Relaxed structures from a DFT study of Fe on Cu's site at the extrinsic stacking fault on (111) in Cu (Fm-3m)

They can include metastable forms and reference structures, such as a clean host or a free molecule. Learned potentials proposed many of the starting structures, and made any amorphous part.

A guest at one site (Cu155Fe, net moment 3 μB), relaxed in r2SCAN:
156
Lattice="7.5852 -4.3793 0 0 8.7586 0 0 0 26.8477" pbc="T T T"
Cu 5.057 -2.92 2.059
Cu 7.575 -2.919 2.059
Cu 3.798 -0.739 2.059
Cu 6.321 -0.73 2.059
Fe 2.528 1.46 2.059
Cu 5.067 1.46 2.059
Cu 6.321 3.649 2.059
Cu 1.259 3.658 2.059
Cu 3.798 3.658 2.059
Cu 0 5.839 2.059
Cu 2.528 5.839 2.059
Cu 1.259 8.02 2.059
Cu 2.528 -1.459 4.124
Cu 5.06 -1.462 4.126
Cu 1.259 0.727 4.127
Cu 3.798 0.727 4.127
Cu 6.324 0.728 4.126
Cu 0 2.919 4.124
Cu 2.528 2.925 4.127
Cu 5.056 2.919 4.124
Cu 7.582 2.917 4.126
Cu 1.264 5.113 4.126
Cu 3.793 5.113 4.126
Cu 6.318 5.108 4.126
Cu 3.793 -2.188 6.189
Cu 6.322 -2.19 6.189
Cu 2.528 0.001 6.189
Cu 5.06 -0.002 6.192
Cu 1.265 2.189 6.189
Cu 3.792 2.189 6.189
Cu 6.32 2.189 6.189
Cu 0.001 4.379 6.189
Cu 2.528 4.383 6.192
Cu 5.056 4.379 6.189
Cu 7.582 4.377 6.192
Cu 1.264 6.57 6.189
Cu 5.057 -2.92 8.252
Cu 1.264 -0.73 8.251
Cu 3.793 -0.73 8.251
Cu 6.323 -0.731 8.255
Cu 0 1.459 8.251
Cu 2.528 1.46 8.253
Cu 5.057 1.459 8.251
Cu 1.265 3.649 8.251
Cu 3.792 3.649 8.251
Cu 6.319 3.648 8.255
Cu 0 5.839 8.252
Cu 2.528 5.841 8.255
Cu 6.321 -3.649 10.321
Cu 2.528 -1.459 10.321
Cu 5.056 -1.46 10.321
Cu 1.264 0.73 10.32
Cu 3.793 0.73 10.32
Cu 6.321 0.73 10.321
Cu 0.001 2.919 10.321
Cu 2.528 2.92 10.32
Cu 5.056 2.919 10.321
Cu 1.264 5.109 10.321
Cu 3.793 5.109 10.321
Cu 0 7.299 10.321
Cu 5.057 -2.92 12.387
Cu 1.264 -0.73 12.388
Cu 3.793 -0.73 12.388
Cu 6.321 -0.73 12.388
Cu 0 1.459 12.388
Cu 2.528 1.46 12.386
Cu 5.057 1.459 12.388
Cu 1.265 3.649 12.388
Cu 3.792 3.649 12.388
Cu 6.321 3.649 12.388
Cu 0 5.839 12.387
Cu 2.528 5.839 12.388
Cu 3.793 -2.19 14.454
Cu 6.321 -2.19 14.454
Cu 0 0 14.455
Cu 2.528 0 14.454
Cu 5.057 0 14.455
Cu 1.264 2.19 14.454
Cu 3.792 2.19 14.454
Cu 6.321 2.189 14.454
Cu 0 4.38 14.454
Cu 2.528 4.379 14.455
Cu 5.057 4.38 14.454
Cu 1.264 6.569 14.454
Cu 5.057 -2.92 16.524
Cu 1.264 -0.73 16.523
Cu 3.793 -0.73 16.523
Cu 6.321 -0.73 16.521
Cu 0 1.46 16.523
Cu 2.528 1.46 16.522
Cu 5.057 1.46 16.523
Cu 1.264 3.649 16.523
Cu 3.792 3.649 16.523
Cu 6.321 3.649 16.521
Cu 0 5.839 16.524
Cu 2.528 5.839 16.521
Cu 6.321 -3.65 18.585
Cu 2.528 -1.46 18.585
Cu 5.057 -1.459 18.585
Cu 1.265 0.73 18.585
Cu 3.792 0.73 18.585
Cu 6.321 0.729 18.585
Cu 0 2.92 18.585
Cu 2.528 2.919 18.585
Cu 5.057 2.92 18.585
Cu 1.265 5.109 18.585
Cu 3.792 5.109 18.585
Cu -0.001 7.299 18.585
Cu 3.793 -2.189 20.649
Cu 6.321 -2.19 20.649
Cu 0.001 0.001 20.648
Cu 2.528 0 20.649
Cu 5.056 0.001 20.648
Cu 1.264 2.19 20.649
Cu 3.793 2.19 20.649
Cu 6.321 2.189 20.649
Cu 0.001 4.379 20.649
Cu 2.528 4.378 20.648
Cu 5.056 4.379 20.649
Cu 1.264 6.569 20.649
Cu 5.057 -2.92 22.712
Cu 1.265 -0.73 22.713
Cu 3.792 -0.73 22.713
Cu 6.319 -0.729 22.709
Cu 0 1.46 22.713
Cu 2.528 1.46 22.711
Cu 5.057 1.46 22.713
Cu 1.264 3.649 22.713
Cu 3.793 3.649 22.713
Cu 6.323 3.65 22.709
Cu 0 5.839 22.712
Cu 2.528 5.837 22.709
Cu 6.322 -3.649 24.776
Cu 5.056 -1.459 24.776
Cu 7.582 -1.458 24.774
Cu 1.265 0.73 24.776
Cu 3.792 0.73 24.776
Cu 6.32 0.73 24.776
Cu 2.528 2.919 24.776
Cu 5.06 2.922 24.774
Cu 1.264 5.108 24.776
Cu 3.793 5.108 24.776
Cu 0.001 7.299 24.776
Cu 2.528 7.295 24.774
Cu 6.318 -2.188 26.839
Cu 0 0 26.841
Cu 2.528 -0.006 26.838
Cu 5.056 0 26.841
Cu 7.582 0.002 26.839
Cu 1.259 2.193 26.838
Cu 3.798 2.193 26.838
Cu 6.324 2.191 26.839
Cu 2.528 4.379 26.841
Cu 5.06 4.381 26.839
Cu 1.264 6.565 26.839
Cu 3.793 6.565 26.839

A guest at one site (Cu155Fe, net moment 3 μB), relaxed in r2SCAN:
156
Lattice="7.5852 -4.3793 0 0 8.7586 0 0 0 26.8477" pbc="T T T"
Cu 5.057 -2.92 2.058
Cu 1.264 -0.73 2.057
Cu 3.793 -0.73 2.057
Cu 6.321 -0.73 2.058
Cu 0 1.46 2.057
Cu 2.528 1.46 2.059
Cu 5.057 1.46 2.057
Cu 1.264 3.649 2.057
Cu 3.792 3.649 2.057
Cu 6.321 3.649 2.058
Cu 0 5.839 2.058
Cu 2.528 5.839 2.058
Cu 6.321 -3.649 4.12
Cu 2.528 -1.459 4.121
Cu 5.056 -1.46 4.12
Cu 1.264 0.73 4.12
Cu 3.793 0.73 4.12
Cu 6.321 0.731 4.12
Cu 0 2.919 4.121
Cu 2.528 2.92 4.12
Cu 5.056 2.919 4.121
Cu 1.264 5.108 4.12
Cu 3.793 5.108 4.12
Cu 0.001 7.299 4.12
Cu 6.32 -2.189 6.184
Cu 0.001 0 6.183
Cu 2.528 0 6.184
Cu 5.056 0 6.183
Cu 7.584 0.001 6.184
Cu 1.264 2.19 6.184
Cu 3.793 2.19 6.184
Cu 6.322 2.191 6.184
Cu 2.528 4.378 6.183
Cu 5.058 4.38 6.184
Cu 1.264 6.567 6.184
Cu 3.792 6.567 6.184
Cu 5.057 -2.92 8.249
Cu 7.583 -2.919 8.243
Cu 3.793 -0.732 8.243
Cu 6.319 -0.729 8.248
Cu 2.528 1.46 8.244
Cu 5.059 1.461 8.243
Cu 1.262 3.651 8.243
Cu 3.795 3.651 8.243
Cu 6.323 3.65 8.248
Cu 0 5.839 8.249
Cu 2.528 5.837 8.248
Cu 1.264 8.026 8.243
Cu 2.528 -1.459 10.316
Cu 5.058 -1.461 10.317
Cu 1.261 0.728 10.308
Cu 3.796 0.728 10.308
Cu 6.323 0.729 10.317
Cu 0 2.919 10.316
Cu 2.528 2.924 10.308
Cu 5.056 2.919 10.316
Cu 7.584 2.918 10.317
Cu 1.264 5.111 10.317
Cu 3.793 5.111 10.317
Cu 6.319 5.109 10.317
Cu 5.057 -2.92 12.387
Cu 7.579 -2.92 12.387
Cu 3.795 -0.735 12.387
Cu 6.321 -0.73 12.387
Fe 2.528 1.46 12.387
Cu 5.062 1.46 12.387
Cu 6.321 3.649 12.387
Cu 1.261 3.654 12.387
Cu 3.795 3.654 12.387
Cu 0 5.839 12.387
Cu 2.528 5.839 12.387
Cu 1.261 8.024 12.387
Cu 6.319 -2.189 14.456
Cu 0 0 14.457
Cu 2.528 -0.004 14.465
Cu 5.056 0 14.457
Cu 7.584 0.001 14.456
Cu 1.261 2.192 14.465
Cu 3.796 2.192 14.465
Cu 6.323 2.19 14.456
Cu 2.528 4.379 14.457
Cu 5.058 4.38 14.456
Cu 1.264 6.567 14.456
Cu 3.793 6.567 14.456
Cu 5.057 -2.92 16.524
Cu 7.583 -2.92 16.53
Cu 3.795 -0.732 16.53
Cu 6.323 -0.731 16.525
Cu 2.528 1.46 16.529
Cu 5.059 1.459 16.53
Cu 6.319 3.648 16.525
Cu 1.264 3.652 16.53
Cu 3.793 3.652 16.53
Cu 0 5.839 16.524
Cu 2.528 5.841 16.525
Cu 1.262 8.027 16.53
Cu 2.528 -1.459 18.59
Cu 5.058 -1.46 18.589
Cu 1.264 0.73 18.589
Cu 3.793 0.73 18.589
Cu 6.322 0.729 18.589
Cu 0.001 2.919 18.59
Cu 2.528 2.92 18.589
Cu 5.056 2.919 18.59
Cu 7.584 2.919 18.589
Cu 1.264 5.111 18.589
Cu 3.792 5.111 18.589
Cu 6.32 5.108 18.589
Cu 3.793 -2.189 20.653
Cu 6.321 -2.19 20.653
Cu 0 0 20.652
Cu 2.528 0 20.653
Cu 5.056 0 20.652
Cu 1.264 2.19 20.653
Cu 3.793 2.19 20.653
Cu 6.321 2.189 20.653
Cu 0.001 4.379 20.653
Cu 2.528 4.379 20.652
Cu 5.056 4.379 20.653
Cu 1.264 6.57 20.653
Cu 5.057 -2.92 22.715
Cu 1.264 -0.73 22.716
Cu 3.792 -0.73 22.716
Cu 6.321 -0.73 22.715
Cu 0 1.46 22.716
Cu 2.528 1.46 22.714
Cu 5.057 1.46 22.716
Cu 1.264 3.649 22.716
Cu 3.793 3.649 22.716
Cu 6.321 3.649 22.715
Cu 0 5.839 22.715
Cu 2.528 5.839 22.715
Cu 6.321 -3.649 24.779
Cu 2.528 -1.459 24.78
Cu 5.057 -1.46 24.779
Cu 1.264 0.73 24.778
Cu 3.792 0.73 24.778
Cu 6.321 0.73 24.779
Cu 0 2.919 24.78
Cu 2.528 2.919 24.778
Cu 5.056 2.919 24.78
Cu 1.264 5.109 24.779
Cu 3.793 5.109 24.779
Cu 0 7.299 24.779
Cu 3.793 -2.19 26.842
Cu 6.321 -2.19 26.842
Cu 0 0 26.841
Cu 2.528 0 26.842
Cu 5.056 0 26.841
Cu 1.264 2.19 26.842
Cu 3.792 2.19 26.842
Cu 6.321 2.19 26.842
Cu 0 4.38 26.842
Cu 2.528 4.379 26.841
Cu 5.057 4.38 26.842
Cu 1.264 6.569 26.842

A guest at one site (Cu155Fe, net moment 3.1 μB), relaxed in r2SCAN:
156
Lattice="7.5852 -4.3793 0 0 8.7586 0 0 0 26.8477" pbc="T T T"
Cu 5.057 -2.92 2.056
Cu 7.584 -2.919 2.055
Cu 3.791 -0.729 2.055
Cu 6.321 -0.73 2.056
Cu 2.529 1.46 2.055
Cu 5.057 1.46 2.056
Cu 1.264 3.648 2.055
Cu 3.793 3.65 2.056
Cu 6.322 3.65 2.055
Cu 0 5.839 2.056
Cu 2.528 5.839 2.056
Cu 1.264 8.028 2.055
Cu 6.32 -3.649 4.118
Cu 5.054 -1.458 4.117
Cu 7.584 -1.459 4.118
Cu 1.264 0.73 4.114
Cu 3.794 0.731 4.118
Cu 6.321 0.73 4.12
Cu 2.53 2.92 4.118
Cu 5.059 2.921 4.117
Cu 1.264 5.106 4.117
Cu 3.793 5.109 4.12
Cu 0 7.297 4.118
Cu 2.528 7.297 4.118
Cu 3.791 -2.189 6.185
Cu 6.316 -2.187 6.178
Cu 2.53 -0.001 6.175
Cu 5.055 0.001 6.185
Cu 1.264 2.191 6.175
Cu 3.797 2.192 6.178
Cu 6.322 2.19 6.185
Cu 0 4.378 6.185
Cu 2.529 4.378 6.185
Cu 5.058 4.38 6.185
Cu 7.584 4.379 6.175
Cu 1.264 6.564 6.178
Cu 5.054 -2.917 8.247
Cu 7.582 -2.917 8.231
Cu 3.789 -0.728 8.249
Cu 6.318 -0.729 8.247
Cu 2.532 1.462 8.231
Cu 5.059 1.462 8.247
Cu 1.264 3.645 8.249
Cu 3.796 3.65 8.247
Cu 6.325 3.652 8.249
Cu 0.001 5.836 8.247
Cu 2.528 5.836 8.247
Cu 1.264 8.024 8.231
Cu 6.318 -3.645 10.319
Cu 5.054 -1.458 10.319
Cu 7.58 -1.459 10.319
Fe 1.264 0.73 10.318
Cu 3.796 0.734 10.319
Cu 6.321 0.73 10.319
Cu 2.534 2.92 10.319
Cu 5.06 2.921 10.319
Cu 1.264 5.106 10.319
Cu 3.793 5.109 10.319
Cu 0.002 7.294 10.319
Cu 2.526 7.294 10.319
Cu 5.054 -2.917 12.389
Cu 7.582 -2.918 12.406
Cu 3.788 -0.727 12.387
Cu 6.317 -0.729 12.389
Cu 2.532 1.462 12.406
Cu 5.059 1.462 12.389
Cu 1.264 3.645 12.387
Cu 3.796 3.65 12.389
Cu 6.325 3.652 12.387
Cu 0.001 5.836 12.389
Cu 2.527 5.836 12.389
Cu 1.264 8.025 12.406
Cu 3.791 -2.189 14.456
Cu 6.317 -2.187 14.463
Cu 2.53 -0.001 14.466
Cu 5.056 0.001 14.456
Cu 1.264 2.191 14.466
Cu 3.797 2.192 14.463
Cu 6.322 2.19 14.456
Cu 0 4.378 14.456
Cu 2.528 4.378 14.456
Cu 5.058 4.38 14.456
Cu 7.584 4.379 14.466
Cu 1.264 6.564 14.463
Cu 7.584 -2.919 16.529
Cu 3.794 -0.731 16.528
Cu 6.321 -0.728 16.528
Cu 2.529 1.46 16.529
Cu 5.058 1.459 16.528
Cu 7.584 1.459 16.528
Cu 6.319 3.648 16.528
Cu 1.264 3.652 16.528
Cu 3.792 3.651 16.528
Cu 2.53 5.839 16.528
Cu 5.056 5.838 16.528
Cu 1.264 8.028 16.529
Cu 6.321 -3.65 18.59
Cu 2.529 -1.46 18.59
Cu 5.058 -1.46 18.588
Cu 1.264 0.73 18.589
Cu 3.793 0.73 18.59
Cu 6.321 0.73 18.591
Cu 0 2.92 18.59
Cu 2.528 2.92 18.59
Cu 5.056 2.919 18.588
Cu 1.264 5.11 18.588
Cu 3.793 5.109 18.591
Cu 0 7.299 18.59
Cu 3.793 -2.189 20.652
Cu 6.321 -2.19 20.653
Cu 0 0 20.653
Cu 2.528 0 20.653
Cu 5.057 0 20.652
Cu 1.264 2.189 20.653
Cu 3.793 2.19 20.653
Cu 6.321 2.19 20.652
Cu 0 4.379 20.652
Cu 2.528 4.379 20.652
Cu 5.057 4.379 20.652
Cu 1.264 6.569 20.653
Cu 5.057 -2.92 22.715
Cu 1.264 -0.73 22.715
Cu 3.793 -0.73 22.714
Cu 6.321 -0.73 22.715
Cu 0 1.46 22.715
Cu 2.528 1.46 22.715
Cu 5.057 1.459 22.715
Cu 1.264 3.649 22.714
Cu 3.792 3.65 22.715
Cu 6.321 3.649 22.714
Cu 0 5.839 22.715
Cu 2.529 5.839 22.715
Cu 6.321 -3.65 24.778
Cu 2.528 -1.46 24.778
Cu 5.057 -1.46 24.777
Cu 1.264 0.73 24.777
Cu 3.793 0.73 24.778
Cu 6.321 0.73 24.779
Cu 0 2.92 24.778
Cu 2.528 2.92 24.778
Cu 5.057 2.92 24.777
Cu 1.264 5.109 24.777
Cu 3.793 5.109 24.779
Cu 0 7.299 24.778
Cu 3.793 -2.189 26.841
Cu 6.321 -2.19 26.839
Cu 0 0 26.84
Cu 2.528 0 26.84
Cu 5.057 0 26.841
Cu 1.264 2.19 26.84
Cu 3.793 2.19 26.839
Cu 6.321 2.19 26.841
Cu 0 4.379 26.841
Cu 2.528 4.379 26.841
Cu 5.057 4.379 26.841
Cu 1.264 6.569 26.839

A guest at one site (Cu155Fe, net moment 3 μB), relaxed in r2SCAN:
156
Lattice="7.5852 -4.3793 0 0 8.7586 0 0 0 26.8477" pbc="T T T"
Cu 5.057 -2.92 2.056
Cu 1.265 -0.73 2.057
Cu 3.792 -0.73 2.057
Cu 6.319 -0.729 2.054
Cu 0 1.46 2.057
Cu 2.528 1.46 2.054
Cu 5.057 1.46 2.057
Cu 1.264 3.649 2.057
Cu 3.793 3.649 2.057
Cu 6.323 3.651 2.054
Cu 0 5.839 2.056
Cu 2.528 5.837 2.054
Cu 6.322 -3.649 4.121
Cu 5.056 -1.459 4.121
Cu 7.581 -1.458 4.117
Cu 1.264 0.73 4.118
Cu 3.793 0.73 4.118
Cu 6.32 0.73 4.121
Cu 2.528 2.92 4.118
Cu 5.061 2.922 4.117
Cu 1.264 5.108 4.121
Cu 3.793 5.108 4.121
Cu 0.001 7.299 4.121
Cu 2.528 7.294 4.117
Cu 6.319 -2.189 6.185
Cu 0 0 6.185
Cu 2.528 -0.004 6.179
Cu 5.057 0 6.185
Cu 7.583 0.002 6.185
Cu 1.26 2.192 6.179
Cu 3.796 2.192 6.179
Cu 6.323 2.191 6.185
Cu 2.528 4.379 6.185
Cu 5.059 4.381 6.185
Cu 1.264 6.566 6.185
Cu 3.793 6.566 6.185
Cu 5.057 -2.92 8.25
Cu 0 5.839 8.25
Cu 7.578 -2.919 8.25
Cu 3.796 -0.736 8.25
Cu 6.321 -0.73 8.25
Fe 2.528 1.46 8.253
Cu 5.064 1.46 8.25
Cu 6.321 3.649 8.25
Cu 1.261 3.655 8.25
Cu 3.796 3.655 8.25
Cu 2.528 5.839 8.25
Cu 1.261 8.023 8.25
Cu 2.528 -1.459 10.322
Cu 5.059 -1.461 10.321
Cu 1.26 0.727 10.327
Cu 3.797 0.727 10.327
Cu 6.323 0.729 10.321
Cu 0 2.919 10.322
Cu 2.528 2.925 10.327
Cu 5.056 2.919 10.322
Cu 7.583 2.918 10.321
Cu 1.264 5.112 10.321
Cu 3.793 5.112 10.321
Cu 6.319 5.108 10.321
Cu 5.057 -2.92 12.388
Cu 7.583 -2.919 12.392
Cu 3.793 -0.732 12.392
Cu 6.32 -0.729 12.388
Cu 2.528 1.46 12.389
Cu 5.059 1.46 12.392
Cu 1.263 3.651 12.392
Cu 3.794 3.651 12.392
Cu 6.322 3.65 12.388
Cu 0 5.839 12.388
Cu 2.528 5.837 12.388
Cu 1.264 8.027 12.392
Cu 6.32 -2.189 14.457
Cu 0.001 0 14.458
Cu 2.528 0 14.456
Cu 5.056 0 14.458
Cu 7.584 0.001 14.457
Cu 1.264 2.19 14.456
Cu 3.793 2.19 14.456
Cu 6.322 2.191 14.457
Cu 2.528 4.379 14.458
Cu 5.058 4.38 14.457
Cu 1.264 6.567 14.457
Cu 3.792 6.567 14.457
Cu 5.057 -2.92 16.527
Cu 1.265 -0.73 16.525
Cu 3.792 -0.73 16.525
Cu 6.321 -0.73 16.525
Cu 0 1.46 16.525
Cu 2.528 1.46 16.525
Cu 5.057 1.46 16.525
Cu 1.264 3.649 16.525
Cu 3.793 3.649 16.525
Cu 6.321 3.65 16.525
Cu 0 5.839 16.527
Cu 2.528 5.839 16.525
Cu 6.321 -3.65 18.587
Cu 2.528 -1.46 18.588
Cu 5.057 -1.46 18.587
Cu 1.264 0.73 18.587
Cu 3.793 0.73 18.587
Cu 6.321 0.73 18.587
Cu 0 2.92 18.588
Cu 2.528 2.92 18.587
Cu 5.057 2.92 18.588
Cu 1.265 5.109 18.587
Cu 3.792 5.109 18.587
Cu 0 7.299 18.587
Cu 3.793 -2.19 20.651
Cu 6.321 -2.19 20.651
Cu 0 0 20.651
Cu 2.528 0 20.65
Cu 5.057 0 20.651
Cu 1.264 2.19 20.65
Cu 3.793 2.19 20.65
Cu 6.321 2.189 20.651
Cu 0 4.38 20.651
Cu 2.528 4.379 20.651
Cu 5.056 4.38 20.651
Cu 1.264 6.569 20.651
Cu 5.057 -2.92 22.715
Cu 1.264 -0.73 22.714
Cu 3.793 -0.73 22.714
Cu 6.321 -0.73 22.712
Cu 0 1.46 22.714
Cu 2.528 1.46 22.713
Cu 5.057 1.46 22.714
Cu 1.264 3.649 22.714
Cu 3.792 3.649 22.714
Cu 6.321 3.649 22.712
Cu 0 5.839 22.715
Cu 2.528 5.839 22.712
Cu 6.321 -3.65 24.777
Cu 2.528 -1.46 24.776
Cu 5.057 -1.459 24.777
Cu 1.265 0.73 24.777
Cu 3.792 0.73 24.777
Cu 6.321 0.729 24.777
Cu 0 2.92 24.776
Cu 2.528 2.919 24.777
Cu 5.057 2.92 24.776
Cu 1.265 5.109 24.777
Cu 3.792 5.109 24.777
Cu 0 7.299 24.777
Cu 3.793 -2.189 26.84
Cu 6.321 -2.19 26.84
Cu 0.001 0.001 26.84
Cu 2.528 -0.001 26.84
Cu 5.056 0.001 26.84
Cu 1.264 2.19 26.84
Cu 3.793 2.19 26.84
Cu 6.321 2.189 26.84
Cu 0 4.379 26.84
Cu 2.528 4.378 26.84
Cu 5.056 4.379 26.84
Cu 1.264 6.569 26.84

A guest at one site (Cu155Fe, net moment 3 μB), relaxed in r2SCAN:
156
Lattice="7.5852 -4.3793 0 0 8.7586 0 0 0 26.8477" pbc="T T T"
Cu 5.057 -2.92 2.06
Cu 1.269 -0.733 2.063
Cu 3.796 -0.731 2.062
Cu 6.321 -0.726 2.062
Cu 0 1.466 2.063
Cu 2.528 1.46 2.06
Cu 5.054 1.458 2.062
Cu 3.789 3.648 2.062
Cu 6.316 3.647 2.063
Cu 1.265 3.653 2.062
Cu 0 5.84 2.06
Cu 2.531 5.837 2.062
Cu 6.322 -3.65 4.125
Cu 2.532 -1.462 4.128
Cu 5.058 -1.46 4.125
Cu 1.264 0.73 4.125
Cu 3.791 0.729 4.125
Cu 6.321 0.731 4.125
Cu 0 2.924 4.128
Cu 2.527 2.919 4.125
Cu 5.053 2.917 4.128
Cu 1.264 5.11 4.125
Cu 3.794 5.109 4.125
Cu 0 7.3 4.125
Cu 3.794 -2.191 6.192
Cu 6.321 -2.19 6.188
Cu 0 0 6.19
Cu 2.528 0 6.188
Cu 5.057 0 6.189
Cu 1.264 2.19 6.188
Cu 3.791 2.189 6.192
Cu 6.321 2.19 6.188
Cu 0 4.381 6.192
Cu 2.528 4.379 6.189
Cu 5.057 4.379 6.188
Cu 1.264 6.569 6.188
Cu 5.058 -2.92 8.252
Cu 1.265 -0.73 8.252
Cu 3.792 -0.729 8.252
Cu 6.321 -0.73 8.252
Cu 0 1.46 8.252
Cu 2.527 1.459 8.252
Cu 5.057 1.46 8.252
Cu 1.264 3.649 8.252
Cu 3.793 3.65 8.252
Cu 6.321 3.649 8.252
Cu 0 5.84 8.252
Cu 2.528 5.839 8.252
Cu 6.322 -3.65 10.32
Cu 2.529 -1.46 10.321
Cu 5.056 -1.46 10.32
Cu 1.264 0.73 10.32
Cu 3.792 0.731 10.32
Cu 6.322 0.73 10.32
Cu 0 2.92 10.321
Cu 2.529 2.919 10.32
Cu 5.056 2.919 10.321
Cu 1.264 5.109 10.32
Cu 3.793 5.11 10.32
Cu 0 7.3 10.32
Cu 5.057 -2.92 12.387
Cu 1.264 -0.73 12.387
Cu 3.793 -0.729 12.387
Cu 6.32 -0.73 12.387
Cu 0 1.46 12.387
Cu 2.528 1.46 12.387
Cu 5.057 1.459 12.387
Cu 1.265 3.649 12.387
Cu 3.792 3.65 12.387
Cu 6.321 3.649 12.387
Cu 0 5.839 12.387
Cu 2.528 5.839 12.387
Cu 3.793 -2.19 14.452
Cu 6.321 -2.19 14.454
Cu 0 0 14.454
Cu 2.528 0 14.454
Cu 5.057 0 14.455
Cu 1.264 2.19 14.454
Cu 3.793 2.19 14.452
Cu 6.321 2.19 14.454
Cu 0 4.379 14.452
Cu 2.528 4.379 14.455
Cu 5.057 4.379 14.454
Cu 1.264 6.569 14.454
Cu 5.057 -2.919 16.522
Cu 1.264 -0.73 16.522
Cu 3.793 -0.731 16.522
Cu 6.322 -0.73 16.522
Cu 0 1.459 16.522
Cu 2.529 1.46 16.522
Cu 5.056 1.46 16.522
Cu 1.264 3.65 16.522
Cu 3.793 3.649 16.522
Cu 6.321 3.65 16.522
Cu 0 5.839 16.522
Cu 2.529 5.839 16.522
Cu 6.321 -3.649 18.585
Cu 2.528 -1.459 18.584
Cu 5.057 -1.46 18.584
Cu 1.265 0.73 18.585
Cu 3.792 0.729 18.584
Cu 6.321 0.73 18.584
Cu 0 2.919 18.584
Cu 2.528 2.919 18.584
Cu 5.058 2.92 18.584
Cu 1.264 5.11 18.584
Cu 3.793 5.109 18.584
Cu 0 7.298 18.585
Cu 3.791 -2.189 20.645
Cu 6.321 -2.19 20.649
Cu 0 0 20.647
Cu 2.528 0 20.649
Cu 5.057 0 20.648
Cu 1.264 2.189 20.649
Cu 3.794 2.191 20.645
Cu 6.321 2.19 20.649
Cu 0 4.377 20.645
Cu 2.528 4.379 20.648
Cu 5.057 4.38 20.649
Cu 1.264 6.569 20.649
Cu 5.053 -2.917 22.709
Cu 1.264 -0.73 22.712
Cu 3.791 -0.729 22.711
Cu 6.321 -0.731 22.711
Cu 0 1.459 22.712
Cu 2.532 1.462 22.709
Cu 5.058 1.46 22.711
Cu 1.264 3.648 22.711
Cu 6.322 3.65 22.712
Cu 3.794 3.65 22.711
Cu 0 5.835 22.709
Cu 2.527 5.84 22.711
Cu 6.316 -3.647 24.774
Cu 2.528 -1.46 24.777
Cu 5.054 -1.458 24.775
Cu 1.269 0.733 24.774
Cu 3.796 0.731 24.775
Cu 6.321 0.726 24.775
Cu 0 2.919 24.777
Cu 2.531 2.922 24.775
Cu 5.057 2.92 24.777
Cu 1.265 5.105 24.775
Cu 3.789 5.111 24.775
Cu 0 7.293 24.774
Cu 3.793 -2.19 26.842
Cu 6.316 -2.181 26.842
Fe 0 0 26.842
Cu 2.538 0 26.842
Cu 5.057 0 26.842
Cu 1.269 2.198 26.842
Cu 3.793 2.19 26.842
Cu 6.316 2.181 26.842
Cu 0 4.379 26.842
Cu 2.528 4.379 26.842
Cu 5.047 4.379 26.842
Cu 1.269 6.56 26.842
